Relaxed structures from a DFT study of an O vacancy near the interface of amorphous HfO2 on amorphous In2O3

They can include metastable forms and reference structures, such as a clean host or a free molecule. Learned potentials proposed many of the starting structures, and made any amorphous part.

A periodic cell (Hf40In52O157, charge +1, net moment 1 μB), relaxed in r2SCAN:
249
Lattice="11 0 0 0 11 0 0 0 26.2338" pbc="T T T"
O 7.766 3.694 0.044
O 10.885 9.413 0.038
O 9.474 6.994 0.187
Hf 7.707 8.088 0.215
O 5.817 9.382 0.305
Hf 5.733 5.396 0.381
O 1.018 0.776 0.501
O 4.019 6.37 0.472
In 9.735 0.124 0.614
In 1.934 5.666 0.636
O 7.667 0.896 0.774
O 2.663 3.62 0.912
O 10.873 4.626 0.896
O 2.763 9.777 1.036
In 0.757 2.725 1.264
In 4.115 8.261 1.306
In 5.713 0.286 1.423
O 3.786 1.251 1.549
O 6.716 6.96 1.608
O 8.74 9.296 1.647
O 9.898 1.873 1.847
O 1.808 7.393 1.988
In 10.924 8.385 1.967
In 7.941 2.8 2.071
O 5.447 4.65 2.245
In 2.128 0.14 2.46
In 4.171 3.037 2.583
O 6.064 2.002 2.739
In 10.371 5.149 3.039
O 8.31 4.646 3.114
O 1.557 4.982 3.088
O 1.383 1.991 3.194
O 0.326 10.134 3.196
O 5.77 10.219 3.276
O 4.415 7.695 3.357
In 7.603 9.213 3.359
In 6.634 5.966 3.453
O 10.314 7.166 3.599
In 2.547 6.724 3.838
In 10.385 1.419 3.907
O 8.378 2.018 4.083
O 10.573 3.553 4.481
O 7.492 7.552 4.477
O 2.838 10.703 4.46
In 6.564 0.993 4.567
O 3.758 2.802 4.59
In 1.709 3.664 4.722
In 4.42 9.258 4.87
O 8.028 10.457 4.925
In 1.052 9.794 5.318
In 8.449 3.672 5.431
O 6.458 5.221 5.396
O 3.061 5.371 5.425
O 2.386 8.123 5.417
In 9.312 7.365 5.529
O 10.665 0.445 5.692
O 5.149 0.146 5.95
O 6.625 2.631 6.026
In 4.807 4.072 5.982
O 9.435 5.415 6.041
In 3.204 1.121 6.063
O 10.576 8.781 6.446
O 1.659 2.637 6.535
O 4.925 8.221 6.672
In 8.987 10.253 6.711
In 6.37 6.6 7.032
In 3.062 6.803 7.11
O 8.002 7.999 7.198
O 1.924 10.904 7.341
O 4.196 2.535 7.38
O 9.534 2.932 7.386
In 0.216 1.466 7.519
In 6.001 1.446 7.632
In 10.632 4.821 7.605
O 4.698 5.412 7.691
O 1.706 5.097 8.011
O 7.412 10.867 8.019
In 5.842 9.416 8.28
O 10.159 10.878 8.39
O 7.542 5.192 8.548
In 2.825 3.471 8.619
O 10.411 6.718 8.588
O 2.024 7.733 8.641
In 0.266 8.9 8.619
O 4.611 0.081 8.783
O 6.121 7.53 9.112
In 8.399 7.124 9.187
In 8.577 3.362 9.332
In 2.571 0.168 9.447
O 1.427 2.018 9.365
O 6.543 2.445 9.412
O 10.503 4.246 9.69
In 5.907 4.669 9.815
In 1.119 6.107 9.826
O 9.5 8.857 9.845
In 8.625 10.781 9.991
O 4.001 4.012 10.224
O 1.292 9.846 10.352
O 6.499 9.95 10.472
In 5.54 0.871 10.639
O 9.279 1.754 10.626
In 0.285 2.84 11.069
O 3.567 0.888 11.224
O 7.733 4.208 11.201
In 5.653 7.912 11.166
O 3.497 7.341 11.252
O 7.872 7.273 11.269
O 1.625 4.729 11.466
O 0.44 7.146 11.506
O 5.687 5.815 11.628
In 9.629 8.25 11.909
In 1.963 8.608 11.879
In 3.654 5.317 11.975
O 8.823 10.259 12.111
O 6.609 1.151 12.359
In 8.165 2.568 12.383
In 7.628 5.745 12.711
O 1.021 1.712 12.77
O 10.16 3.696 12.768
In 3.116 2.047 12.864
In 0.19 5.521 12.983
O 5.732 8.694 13.134
O 4.331 3.648 13.167
In 7.009 10.296 13.249
O 0.135 9.061 13.326
O 9.451 6.751 13.465
O 3.058 9.072 13.566
In 10.126 10.832 13.648
O 9.19 1.634 13.993
O 7.116 3.472 14.124
O 3.955 6.082 14.176
O 1.421 4.124 14.273
Hf 0.103 2.679 14.537
O 3.637 0.987 14.572
O 6.68 6 14.559
Hf 4.457 8.108 14.728
O 8.732 9.376 14.685
Hf 5.321 4.323 14.811
O 0.776 6.549 14.762
In 2.172 10.466 14.795
O 6.835 0.385 15.129
O 0.434 0.579 15.142
Hf 10.421 8.011 15.181
Hf 2.38 5.544 15.539
Hf 7.891 2.257 15.609
O 9.623 3.658 15.621
O 6.159 8.453 15.78
O 1.146 8.908 15.751
O 3.516 3.874 15.94
O 3.804 9.78 16.085
Hf 4.862 0.641 16.2
O 5.847 2.637 16.255
O 9.189 6.553 16.285
O 3.301 7.232 16.335
Hf 7.103 6.846 16.421
Hf 8.021 10.097 16.51
O 9.084 0.854 16.572
O 0.85 2.479 16.583
O 5.64 5.384 16.702
O 9.987 9.392 16.917
Hf 9.359 4.747 17.279
Hf 0.04 0.814 17.407
O 1.682 5.096 17.387
Hf 2.236 8.579 17.39
O 7.99 3.256 17.471
O 6.199 10.739 17.474
O 3.598 1.197 17.623
Hf 2.51 3.16 17.652
O 7.769 8.391 17.753
O 1.455 10.456 17.911
Hf 6.185 4.01 17.998
O 0.623 7.522 18.126
O 7.599 5.635 18.228
O 4.345 3.46 18.564
O 10.558 4.468 18.802
Hf 9.882 8.639 18.819
O 8.437 10.403 18.828
O 1.443 1.715 18.962
O 10.027 1.587 19.059
Hf 6.527 9.705 19.136
O 3.144 9.087 19.205
Hf 2.876 0.192 19.378
Hf 1.163 5.85 19.367
O 5.794 7.875 19.376
O 3.101 6.295 19.57
O 2.079 3.923 19.659
O 9.023 7.196 19.892
O 4.936 10.785 19.901
O 6.097 4.47 20.078
Hf 0.188 2.958 20.156
Hf 7.111 6.409 20.184
O 10.452 9.908 20.27
Hf 8.916 0.601 20.455
Hf 4.048 3.692 20.535
Hf 3.983 7.694 20.505
O 7.188 1.806 20.619
O 0.47 7.426 20.645
O 3.601 1.727 20.82
O 7.157 10.249 21.082
O 0.229 4.904 21.218
O 1.882 10.762 21.216
O 8.385 5.138 21.271
O 9.549 2.499 21.39
Hf 5.599 0.792 21.543
O 5.444 6.648 21.468
Hf 0.813 9.093 21.734
Hf 7.424 3.499 21.849
Hf 9.866 6.519 21.831
O 3.144 4.717 22.005
O 7.774 7.594 21.997
O 2.749 8.087 22.044
O 1.023 2.487 22.054
O 5.346 2.858 22.154
O 9.313 0.134 22.413
O 9.992 8.508 22.643
O 4.25 10.899 22.723
Hf 2.452 1.061 22.801
Hf 8.045 9.55 22.9
Hf 1.284 4.437 23.065
O 6.424 4.792 23.198
O 0.67 6.454 23.187
Hf 10.204 1.811 23.33
Hf 6.415 6.814 23.335
O 6.777 0.337 23.552
O 8.194 2.802 23.554
Hf 4.413 4.405 23.63
O 6.152 8.846 23.637
O 0.791 0.583 23.837
O 2.99 2.809 23.806
O 1.125 9.001 23.842
O 9.253 6.222 23.872
O 4.49 6.454 23.874
Hf 2.584 7.285 24.001
O 10.791 3.647 24.233
O 2.494 5.193 24.544
Hf 5.005 10.274 24.537
Hf 10.462 7.816 24.681
O 3.133 0.424 24.812
O 8.598 8.999 24.818
O 3.486 8.886 24.941
O 9.306 1.105 25.052
Hf 7.393 1.77 25.098
O 6.839 6.576 25.357
O 5.02 3.845 25.511
In 9.405 4.856 25.499
Hf 1.732 10.14 25.495
O 5.472 1.07 25.604
O 1.228 7.221 25.618
In 3.588 2.212 25.818

A periodic cell (Hf40In52O157, charge +2), relaxed in r2SCAN:
249
Lattice="11 0 0 0 11 0 0 0 26.2338" pbc="T T T"
O 10.89 9.422 0.042
O 7.762 3.719 0.063
O 9.491 7.004 0.199
Hf 7.715 8.09 0.208
O 5.829 9.384 0.318
Hf 5.756 5.384 0.383
O 1.029 0.778 0.508
O 4.036 6.357 0.487
In 9.74 0.126 0.609
In 1.946 5.664 0.602
O 7.673 0.903 0.777
O 2.671 3.619 0.92
O 10.88 4.624 0.899
O 2.766 9.767 1.044
In 0.765 2.725 1.263
In 4.131 8.26 1.28
In 5.718 0.288 1.422
O 3.79 1.248 1.555
O 6.734 6.962 1.618
O 8.746 9.299 1.651
O 9.907 1.873 1.849
O 1.786 7.37 1.977
In 10.913 8.371 1.953
In 7.949 2.793 2.068
O 5.456 4.648 2.255
In 2.128 0.136 2.454
In 4.181 3.034 2.576
O 6.072 2 2.743
In 10.382 5.147 3.034
O 8.324 4.633 3.131
O 1.555 4.974 3.098
O 1.388 1.985 3.198
O 0.332 10.119 3.197
O 4.402 7.715 3.346
In 7.599 9.199 3.349
O 5.778 10.221 3.28
In 6.654 5.956 3.451
O 10.305 7.161 3.602
In 2.548 6.724 3.818
In 10.394 1.417 3.903
O 8.386 2.006 4.083
O 10.575 3.549 4.484
O 7.489 7.549 4.482
O 2.837 10.704 4.463
In 6.575 0.985 4.563
O 3.763 2.803 4.584
In 1.713 3.66 4.719
In 4.419 9.261 4.861
O 8.035 10.441 4.916
In 1.05 9.785 5.304
In 8.461 3.666 5.423
O 6.462 5.219 5.395
O 3.066 5.374 5.409
O 2.384 8.119 5.405
In 9.307 7.358 5.531
O 10.674 0.442 5.688
O 5.15 0.15 5.941
O 6.633 2.627 6.021
In 4.811 4.07 5.971
O 9.438 5.41 6.047
In 3.206 1.121 6.056
O 10.572 8.779 6.437
O 1.665 2.634 6.527
O 4.93 8.226 6.661
In 8.996 10.261 6.7
In 6.366 6.593 7.037
In 3.062 6.8 7.089
O 8.002 7.983 7.199
O 1.93 10.906 7.338
O 4.198 2.536 7.371
O 9.541 2.924 7.378
In 0.226 1.462 7.516
In 6 1.442 7.623
In 10.628 4.818 7.614
O 4.686 5.414 7.669
O 1.704 5.093 8.002
O 7.416 10.867 7.995
In 5.854 9.411 8.273
O 10.163 10.874 8.382
O 7.537 5.183 8.545
In 2.833 3.477 8.614
O 10.418 6.716 8.587
O 2.026 7.734 8.614
In 0.265 8.897 8.617
O 4.617 0.076 8.771
O 6.115 7.523 9.104
In 8.403 7.114 9.185
In 8.578 3.347 9.327
In 2.578 0.167 9.441
O 1.435 2.02 9.352
O 6.547 2.431 9.403
O 10.497 4.236 9.682
In 5.923 4.656 9.837
In 1.142 6.118 9.82
O 9.5 8.853 9.835
In 8.628 10.774 9.99
O 4.008 4.019 10.213
O 1.304 9.837 10.336
O 6.512 9.943 10.436
In 5.547 0.856 10.634
O 9.281 1.744 10.613
In 0.292 2.844 11.063
O 3.573 0.897 11.206
O 7.728 4.196 11.191
O 3.488 7.336 11.234
In 5.655 7.904 11.16
O 7.875 7.259 11.258
O 1.628 4.73 11.445
O 0.44 7.145 11.493
O 5.689 5.814 11.63
In 9.626 8.245 11.906
In 1.958 8.607 11.886
In 3.654 5.32 11.979
O 8.824 10.251 12.104
O 6.62 1.134 12.346
In 8.17 2.56 12.379
In 7.633 5.735 12.713
O 1.032 1.719 12.753
O 10.16 3.696 12.753
In 3.124 2.046 12.86
In 0.191 5.52 12.977
O 5.732 8.699 13.114
O 4.339 3.647 13.154
O 0.138 9.058 13.313
In 7.02 10.289 13.266
O 9.451 6.745 13.455
O 3.064 9.079 13.557
In 10.13 10.827 13.647
O 9.199 1.633 13.984
O 7.123 3.474 14.11
O 3.954 6.085 14.165
O 1.425 4.128 14.258
Hf 0.109 2.681 14.532
O 3.648 0.987 14.563
O 6.679 6.001 14.553
Hf 4.461 8.112 14.724
O 8.737 9.379 14.68
Hf 5.324 4.323 14.807
O 0.778 6.551 14.752
In 2.18 10.47 14.795
O 6.843 0.39 15.126
O 0.442 0.584 15.129
Hf 10.426 8.011 15.181
Hf 2.382 5.547 15.534
Hf 7.899 2.262 15.605
O 9.629 3.661 15.612
O 1.149 8.911 15.744
O 6.169 8.459 15.762
O 3.519 3.877 15.93
O 3.812 9.783 16.079
Hf 4.869 0.646 16.198
O 5.854 2.642 16.246
O 9.191 6.556 16.278
O 3.305 7.236 16.325
Hf 7.107 6.85 16.416
Hf 8.026 10.101 16.511
O 9.092 0.858 16.567
O 0.855 2.484 16.574
O 5.645 5.387 16.696
O 9.988 9.387 16.913
Hf 9.365 4.749 17.274
Hf 0.045 0.823 17.406
O 1.688 5.1 17.383
Hf 2.239 8.582 17.386
O 7.996 3.26 17.464
O 6.205 10.743 17.471
O 3.601 1.203 17.617
Hf 2.515 3.165 17.648
O 7.766 8.394 17.75
O 1.459 10.461 17.903
Hf 6.191 4.014 17.995
O 0.629 7.525 18.122
O 7.606 5.639 18.224
O 4.348 3.468 18.56
O 10.562 4.473 18.8
Hf 9.888 8.643 18.819
O 8.442 10.405 18.828
O 1.445 1.721 18.956
O 10.03 1.592 19.059
Hf 6.531 9.709 19.135
O 3.145 9.089 19.202
Hf 2.878 0.197 19.372
Hf 1.167 5.854 19.364
O 5.798 7.88 19.378
O 3.109 6.289 19.575
O 2.081 3.927 19.659
O 9.028 7.2 19.891
O 4.936 10.794 19.89
O 6.102 4.476 20.074
Hf 0.19 2.964 20.155
Hf 7.116 6.413 20.18
O 10.458 9.913 20.269
Hf 8.919 0.607 20.455
Hf 4.048 3.708 20.531
Hf 3.988 7.696 20.501
O 7.192 1.813 20.62
O 0.475 7.431 20.643
O 3.608 1.737 20.814
O 7.156 10.258 21.084
O 0.231 4.908 21.22
O 1.889 10.77 21.215
O 8.386 5.146 21.276
O 9.552 2.504 21.392
Hf 5.592 0.806 21.525
O 5.449 6.649 21.47
Hf 0.818 9.1 21.728
Hf 9.871 6.526 21.829
Hf 7.426 3.506 21.851
O 3.144 4.722 22.014
O 7.778 7.602 21.998
O 2.757 8.095 22.042
O 1.025 2.493 22.057
O 5.347 2.87 22.152
O 9.317 0.139 22.414
O 9.998 8.514 22.644
O 4.261 10.91 22.723
Hf 2.453 1.066 22.801
Hf 8.05 9.554 22.898
Hf 1.286 4.442 23.065
O 6.43 4.794 23.211
O 0.675 6.46 23.189
Hf 10.21 1.816 23.328
Hf 6.418 6.817 23.331
O 6.789 0.338 23.569
O 8.198 2.812 23.561
Hf 4.418 4.405 23.632
O 6.161 8.847 23.648
O 0.795 0.589 23.841
O 2.994 2.812 23.812
O 1.134 9.01 23.838
O 9.259 6.23 23.88
O 4.494 6.455 23.877
Hf 2.592 7.293 23.992
O 10.795 3.652 24.24
Hf 5.013 10.282 24.529
O 2.493 5.198 24.557
Hf 10.471 7.823 24.676
O 3.138 0.422 24.814
O 8.609 9.007 24.822
O 3.499 8.885 24.95
O 9.312 1.115 25.056
Hf 7.396 1.765 25.089
O 6.844 6.58 25.361
O 5.022 3.843 25.519
In 9.408 4.857 25.495
Hf 1.74 10.136 25.496
O 5.474 1.071 25.612
O 1.24 7.241 25.615
In 3.59 2.211 25.817

A periodic cell (Hf40In52O157, charge +2), relaxed in HSE06:
249
Lattice="11 0 0 0 11 0 0 0 26.2338" pbc="T T T"
O 7.864 3.622 0.016
O 10.893 9.424 0.075
O 9.454 6.974 0.192
Hf 7.734 8.077 0.235
O 5.806 9.427 0.322
Hf 5.647 5.479 0.392
O 1.03 0.804 0.51
O 3.948 6.435 0.507
In 9.754 0.133 0.612
In 1.903 5.676 0.664
O 7.705 0.879 0.788
O 2.679 3.63 0.919
O 10.896 4.612 0.89
O 2.735 9.809 1.063
In 0.78 2.733 1.265
In 4.127 8.34 1.273
In 5.748 0.323 1.429
O 3.821 1.277 1.574
O 6.659 7.013 1.629
O 8.757 9.277 1.692
O 9.929 1.858 1.866
O 1.72 7.405 1.98
In 10.911 8.441 2.023
In 7.998 2.806 2.055
O 5.444 4.697 2.249
In 2.137 0.178 2.47
In 4.215 3.064 2.573
O 6.118 2.043 2.735
O 8.38 4.68 2.978
In 10.411 5.178 3.005
O 1.58 5.015 3.066
O 1.397 2.024 3.199
O 0.351 10.169 3.233
O 4.32 7.847 3.32
O 5.811 10.276 3.287
In 6.755 5.937 3.421
In 7.602 9.235 3.385
O 10.36 7.16 3.642
In 2.523 6.798 3.801
In 10.419 1.468 3.912
O 8.422 2.09 4.11
O 7.58 7.545 4.442
O 10.599 3.608 4.465
O 2.834 10.779 4.476
In 6.612 1.058 4.565
O 3.772 2.887 4.572
In 1.721 3.728 4.714
In 4.409 9.348 4.835
O 8.046 10.503 4.916
In 1.066 9.847 5.34
O 6.455 5.276 5.364
O 3.022 5.439 5.39
O 2.383 8.187 5.382
In 8.568 3.642 5.548
In 9.357 7.338 5.548
O 10.685 0.499 5.694
O 5.15 0.249 5.907
In 3.212 1.205 6.046
O 6.674 2.683 6.041
In 4.817 4.141 5.954
O 9.496 5.412 6.155
O 10.559 8.827 6.428
O 1.667 2.699 6.52
O 4.976 8.312 6.598
In 9.023 10.325 6.685
In 6.371 6.645 7.005
In 3.079 6.869 7.026
O 8.038 7.933 7.188
O 1.951 10.989 7.321
O 4.211 2.615 7.354
O 9.573 2.937 7.411
In 0.25 1.499 7.527
In 5.994 1.485 7.602
O 4.685 5.514 7.598
In 10.673 4.877 7.772
O 7.416 10.897 7.944
O 1.743 5.146 8.117
In 5.855 9.471 8.218
O 10.174 10.9 8.379
O 2.061 7.871 8.481
In 2.838 3.491 8.625
O 7.526 5.197 8.594
In 0.238 8.912 8.62
O 4.618 0.11 8.748
O 10.503 6.769 8.681
O 6.108 7.601 9.06
In 8.46 7.106 9.151
In 8.541 3.316 9.35
In 2.578 0.171 9.43
O 1.45 2.04 9.353
O 6.535 2.439 9.392
O 10.389 4.183 9.726
O 9.476 8.884 9.842
In 5.933 4.685 9.869
In 1.463 6.321 9.889
In 8.626 10.782 10.003
O 4.026 4.061 10.193
O 1.325 9.825 10.322
O 6.541 9.991 10.382
In 5.557 0.874 10.61
O 9.223 1.721 10.644
In 0.313 2.895 11.075
O 3.157 7.168 11.112
In 5.802 7.957 11.092
O 3.592 0.911 11.172
O 7.889 7.23 11.211
O 7.645 4.175 11.253
O 1.601 4.713 11.438
O 0.37 7.14 11.49
O 5.63 5.917 11.593
In 9.601 8.241 11.907
In 1.858 8.616 11.929
In 3.635 5.288 11.995
O 8.774 10.216 12.15
O 6.588 1.126 12.345
In 8.153 2.535 12.407
O 1.08 1.772 12.741
In 7.611 5.742 12.694
O 10.143 3.686 12.773
In 3.16 2.005 12.853
In 0.169 5.522 12.949
O 5.663 8.734 13.006
O 4.346 3.626 13.138
O 0.105 9.057 13.319
In 6.964 10.296 13.276
O 9.414 6.73 13.439
O 3.034 9.096 13.519
In 10.06 10.776 13.724
O 9.198 1.608 13.997
O 3.905 6.074 14.124
O 7.111 3.374 14.161
O 1.395 4.144 14.262
Hf 0.109 2.671 14.505
O 6.637 5.916 14.504
O 3.668 0.949 14.556
O 0.76 6.541 14.747
Hf 4.409 8.078 14.667
O 8.74 9.331 14.716
Hf 5.332 4.255 14.811
In 2.168 10.467 14.787
O 6.857 0.336 15.14
O 0.447 0.583 15.108
Hf 10.397 7.965 15.208
Hf 2.367 5.522 15.517
Hf 7.912 2.202 15.64
O 6.13 8.393 15.6
O 9.624 3.591 15.655
O 1.113 8.937 15.754
O 3.519 3.856 15.917
O 3.782 9.762 16.079
Hf 4.872 0.618 16.215
O 9.128 6.482 16.247
O 5.849 2.59 16.273
O 3.29 7.228 16.281
Hf 7.067 6.82 16.382
Hf 8.032 10.029 16.545
O 9.131 0.773 16.586
O 0.893 2.479 16.557
O 5.648 5.338 16.677
O 9.901 9.137 16.97
Hf 9.334 4.717 17.284
Hf 0.071 0.865 17.422
O 1.729 5.081 17.39
Hf 2.271 8.604 17.352
O 7.984 3.216 17.491
O 6.226 10.757 17.487
O 3.576 1.153 17.615
Hf 2.534 3.151 17.646
O 7.51 8.367 17.69
Hf 6.19 3.988 18.006
O 1.373 10.419 17.976
O 0.713 7.488 18.111
O 7.584 5.615 18.228
O 4.359 3.42 18.57
O 10.577 4.471 18.78
Hf 10.067 8.621 18.943
O 8.489 10.295 18.852
O 1.453 1.72 18.956
O 10.033 1.591 19.058
Hf 6.54 9.684 19.138
O 3.153 9.076 19.193
Hf 1.2 5.837 19.344
Hf 2.877 0.18 19.4
O 5.775 7.889 19.47
O 3.127 6.271 19.614
O 2.093 3.915 19.655
O 8.994 7.25 19.876
O 4.939 10.78 19.904
O 6.092 4.474 20.075
Hf 0.196 2.969 20.155
Hf 7.102 6.414 20.19
O 10.504 9.972 20.354
Hf 8.932 0.583 20.461
Hf 4.056 3.697 20.537
Hf 3.98 7.693 20.536
O 7.206 1.809 20.633
O 0.417 7.499 20.583
O 3.61 1.723 20.825
O 7.169 10.26 21.086
O 0.238 4.931 21.193
O 1.922 10.753 21.247
O 8.386 5.152 21.268
O 9.58 2.483 21.384
Hf 5.609 0.793 21.528
O 5.436 6.624 21.503
Hf 9.858 6.542 21.832
Hf 0.835 9.106 21.791
Hf 7.421 3.508 21.854
O 3.15 4.705 22.015
O 7.778 7.589 22.017
O 1.043 2.506 22.058
O 5.355 2.868 22.14
O 2.738 8.092 22.07
O 9.3 0.144 22.428
O 9.992 8.514 22.667
O 4.274 10.929 22.742
Hf 2.484 1.086 22.808
Hf 8.035 9.562 22.919
Hf 1.284 4.464 23.047
O 0.688 6.489 23.139
O 6.433 4.79 23.218
Hf 10.223 1.812 23.321
Hf 6.409 6.816 23.348
O 8.208 2.777 23.534
O 6.789 0.315 23.582
Hf 4.413 4.411 23.638
O 6.147 8.846 23.65
O 0.821 0.583 23.828
O 3.03 2.81 23.829
O 9.288 6.214 23.881
O 4.494 6.455 23.922
O 1.119 9.001 23.887
Hf 2.579 7.29 24.034
O 10.798 3.656 24.217
O 2.489 5.198 24.526
Hf 5.024 10.298 24.55
Hf 10.457 7.818 24.696
O 3.16 0.443 24.839
O 8.596 8.996 24.84
O 3.478 8.905 24.976
O 9.344 1.103 25.054
Hf 7.439 1.769 25.106
O 6.827 6.588 25.382
O 5.016 3.894 25.542
In 9.428 4.839 25.486
Hf 1.736 10.179 25.506
O 5.504 1.105 25.621
O 1.194 7.17 25.608
In 3.624 2.232 25.83

A periodic cell (Hf40In52O157), relaxed in HSE06:
249
Lattice="11 0 0 0 11 0 0 0 26.2338" pbc="T T T"
Hf 7.615 8.113 0.28
O 5.715 9.407 0.328
Hf 5.544 5.495 0.426
O 9.452 7.197 0.351
O 0.911 0.813 0.491
O 10.767 4.561 0.615
O 3.819 6.382 0.553
In 9.711 0.154 0.659
O 7.655 0.764 0.7
In 1.71 5.634 0.691
O 2.494 3.627 0.777
O 2.737 9.921 1.009
In 0.63 2.774 1.182
In 5.666 0.292 1.424
In 3.852 8.271 1.353
O 3.791 1.361 1.634
O 6.516 7.058 1.68
O 8.611 9.325 1.749
O 9.787 1.898 1.939
O 1.605 7.544 1.867
In 10.673 8.364 1.881
In 7.908 2.873 2.008
O 5.593 4.575 2.215
In 2.046 0.233 2.422
O 6.181 1.952 2.681
In 4.246 3.039 2.839
O 8.391 4.771 2.755
O 1.254 5.087 2.845
O 1.247 2.033 3.126
O 0.215 10.169 3.052
In 10.237 5.251 3.433
In 6.755 5.88 3.435
O 3.969 7.736 3.387
In 7.435 9.264 3.428
O 5.624 10.253 3.359
In 1.923 6.942 3.81
O 10.511 7.341 3.817
In 10.312 1.7 3.993
O 8.308 2.303 4.271
In 1.964 3.7 4.411
O 7.548 7.522 4.384
O 2.644 10.771 4.5
In 6.434 1.054 4.638
O 4.527 2.04 4.805
O 10.829 3.628 4.753
In 4.153 9.208 4.85
O 7.914 10.583 4.948
In 0.75 9.823 5.055
O 6.451 5.029 5.422
O 2.149 8.315 5.43
O 9.311 5.435 5.514
O 1.68 5.648 5.507
O 10.655 0.604 5.703
In 9.18 7.447 5.738
In 8.249 3.684 5.808
In 4.909 3.687 6.006
In 3.202 0.956 6.201
O 5.021 10.696 6.27
O 6.712 2.416 6.435
O 1.839 2.629 6.379
O 10.348 9.02 6.459
O 4.629 7.937 6.58
In 0 4.839 6.693
In 8.963 10.609 6.696
In 2.728 6.829 6.976
O 7.637 7.833 7.119
O 4.258 5.237 7.245
In 6.047 6.401 7.152
O 9.71 3.193 7.44
In 0.361 1.649 7.535
O 4.186 2.353 7.6
O 1.862 10.98 7.657
In 5.637 9.37 7.909
In 5.964 1.349 8.034
O 10.042 6.375 8.004
O 1.578 5.063 8.083
O 7.38 10.747 8.101
O 10.107 0.178 8.4
O 1.663 7.758 8.49
In 2.943 3.674 8.611
O 7.33 5.11 8.6
In 0.44 9.411 8.554
In 8.322 7.183 9.009
O 5.964 7.675 9.06
O 4.664 10.933 9.105
O 1.489 2.224 9.385
In 8.827 3.631 9.382
In 0.563 6.204 9.482
O 9.642 8.841 9.62
In 2.66 0.428 9.681
O 6.551 2.338 9.748
In 8.624 10.817 10
O 4.078 4.32 10.147
O 10.509 4.515 10.137
In 6.077 4.438 10.195
O 1.403 9.985 10.433
O 9.351 1.879 10.595
O 6.687 10.006 10.83
In 5.555 0.796 10.995
In 0.386 2.909 11.143
O 7.999 7.291 11.092
In 5.716 8.006 11.136
O 3.618 7.436 11.239
O 7.87 4.26 11.32
O 3.592 1.222 11.392
O 0.533 7.094 11.354
O 1.799 4.535 11.741
O 5.794 5.918 11.694
In 9.762 8.25 11.747
In 2.03 8.579 11.836
In 3.711 5.434 11.964
O 9.085 10.257 12.012
In 8.309 2.577 12.44
O 6.822 1.126 12.533
In 7.701 5.896 12.704
O 0.941 1.56 12.751
O 10.253 3.672 12.911
In 0.257 5.491 12.875
In 2.992 2.35 13.103
O 4.517 3.707 13.106
O 5.862 8.658 13.162
O 0.233 9.014 13.236
In 7.256 10.204 13.239
O 9.541 6.791 13.336
In 10.507 10.957 13.336
O 3.135 9.091 13.518
O 9.282 1.527 14.013
O 3.993 6.091 14.145
O 7.221 3.424 14.177
O 1.642 3.836 14.314
O 3.649 1.035 14.602
Hf 0.12 2.617 14.627
O 6.774 5.968 14.553
O 0.802 6.395 14.687
Hf 4.523 8.097 14.696
O 8.785 9.292 14.653
Hf 5.446 4.296 14.796
In 2.27 10.437 14.807
O 0.516 0.512 15.143
Hf 10.463 7.993 15.1
O 6.908 0.312 15.159
Hf 2.454 5.484 15.51
Hf 7.945 2.165 15.62
O 9.675 3.588 15.669
O 1.206 8.821 15.689
O 6.191 8.386 15.798
O 3.638 3.863 15.943
O 3.876 9.745 16.045
Hf 4.932 0.61 16.187
O 9.238 6.499 16.241
O 5.913 2.576 16.259
O 3.341 7.185 16.305
Hf 7.164 6.81 16.431
Hf 8.092 10.036 16.488
O 9.151 0.789 16.597
O 0.89 2.414 16.627
O 5.729 5.338 16.688
O 10.038 9.3 16.901
Hf 9.382 4.709 17.285
Hf 0.093 0.739 17.413
O 1.752 5.039 17.353
Hf 2.258 8.502 17.372
O 8.029 3.204 17.479
O 6.251 10.684 17.474
O 3.659 1.138 17.622
Hf 2.581 3.105 17.638
O 7.816 8.339 17.75
O 1.512 10.382 17.883
Hf 6.239 3.967 17.997
O 0.66 7.456 18.112
O 7.649 5.592 18.246
O 4.408 3.398 18.565
O 10.61 4.418 18.764
Hf 9.915 8.578 18.828
O 8.482 10.333 18.825
O 1.504 1.643 18.959
O 10.083 1.514 19.052
Hf 6.566 9.643 19.119
O 3.187 9.028 19.169
Hf 1.2 5.795 19.349
Hf 2.923 0.123 19.373
O 5.824 7.816 19.388
O 2.133 3.868 19.617
O 3.115 6.286 19.558
O 9.002 7.188 19.926
O 4.97 10.694 19.923
Hf 0.237 2.894 20.123
O 6.13 4.431 20.084
Hf 7.116 6.369 20.236
O 10.485 9.868 20.263
Hf 8.947 0.545 20.445
Hf 4.101 3.611 20.533
Hf 3.998 7.665 20.516
O 7.213 1.75 20.628
O 0.441 7.4 20.611
O 3.647 1.652 20.815
O 7.189 10.191 21.066
O 0.268 4.86 21.152
O 1.918 10.692 21.21
O 8.418 5.091 21.295
O 9.598 2.421 21.355
O 5.445 6.632 21.503
Hf 5.639 0.719 21.561
Hf 0.813 9.05 21.741
Hf 7.425 3.456 21.848
Hf 9.88 6.49 21.843
O 3.195 4.674 21.949
O 1.079 2.429 21.993
O 7.766 7.526 22.045
O 2.73 8.041 22.04
O 5.379 2.802 22.143
O 9.313 0.066 22.401
O 9.968 8.464 22.658
O 4.252 10.874 22.742
Hf 2.5 1.044 22.782
Hf 8.018 9.505 22.905
Hf 1.312 4.399 22.983
O 0.656 6.406 23.11
O 6.421 4.77 23.192
Hf 10.221 1.738 23.292
Hf 6.399 6.791 23.397
O 6.763 0.284 23.523
O 8.216 2.74 23.521
Hf 4.396 4.395 23.635
O 6.1 8.821 23.638
O 0.825 0.532 23.8
O 3.019 2.789 23.777
O 4.486 6.447 23.94
O 1.079 8.954 23.852
O 9.246 6.199 23.955
Hf 2.527 7.252 24.011
O 10.795 3.583 24.07
O 2.492 5.178 24.428
Hf 4.958 10.246 24.581
Hf 10.396 7.821 24.733
O 3.125 0.457 24.835
O 8.497 8.948 24.825
O 9.351 1.075 25.034
O 3.403 8.89 24.957
Hf 7.408 1.687 25.087
In 9.369 4.64 25.321
O 6.805 6.551 25.437
O 4.966 3.91 25.541
Hf 1.665 10.199 25.45
O 5.451 1.077 25.599
O 1.136 7.125 25.569
In 3.576 2.256 25.869
O 7.808 3.502 26.166
O 10.825 9.472 26.216
